Relaxed crystal structures

Nb2O5 (I4/m), relaxed in r2SCAN:
{"group": "I4/m", "cell": {"a": 15.36, "c": 3.832}, "sites": [["Nb", "8h", 0.2953, 0.0885, 0], ["Nb", "8h", 0.1073, 0.2627, 0], ["O", "8h", 0.1851, 0.1762, 0], ["O", "8h", 0.3786, 0.2028, 0], ["O", "8h", 0.1921, 0.3774, 0], ["O", "8h", 0.2029, 0.0003, 0], ["O", "8h", 0.3649, -0.0039, 0]]}

Nb2O5 (P21/c), relaxed in r2SCAN:
{"group": "P2_1/c", "cell": {"a": 3.919, "b": 14.792, "c": 6.348, "beta": 89.44}, "sites": [["Nb", "4e", 0.0469, 0.1814, 0.2799], ["Nb", "4e", -0.0568, 0.0772, -0.1781], ["O", "4e", -0.0044, 0.2027, -0.0537], ["O", "4e", 0.0016, 0.0563, 0.1497], ["O", "4e", 0.0086, 0.1166, 0.5375], ["O", "4e", 0.5025, 0.1947, 0.2546], ["O", "4e", 0.4885, 0.0743, -0.1817]]}

Nb2O5 (C2/c), relaxed in PBEsol:
{"group": "C2/c", "cell": {"a": 12.787, "b": 4.887, "c": 5.552, "beta": 104.36}, "sites": [["Nb", "8f", 0.1406, 0.2414, 0.2545], ["O", "4e", 0, 0.1058, 0.25], ["O", "8f", 0.1107, 0.448, 0.9766], ["O", "8f", 0.2056, 0.0704, 0.628]]}
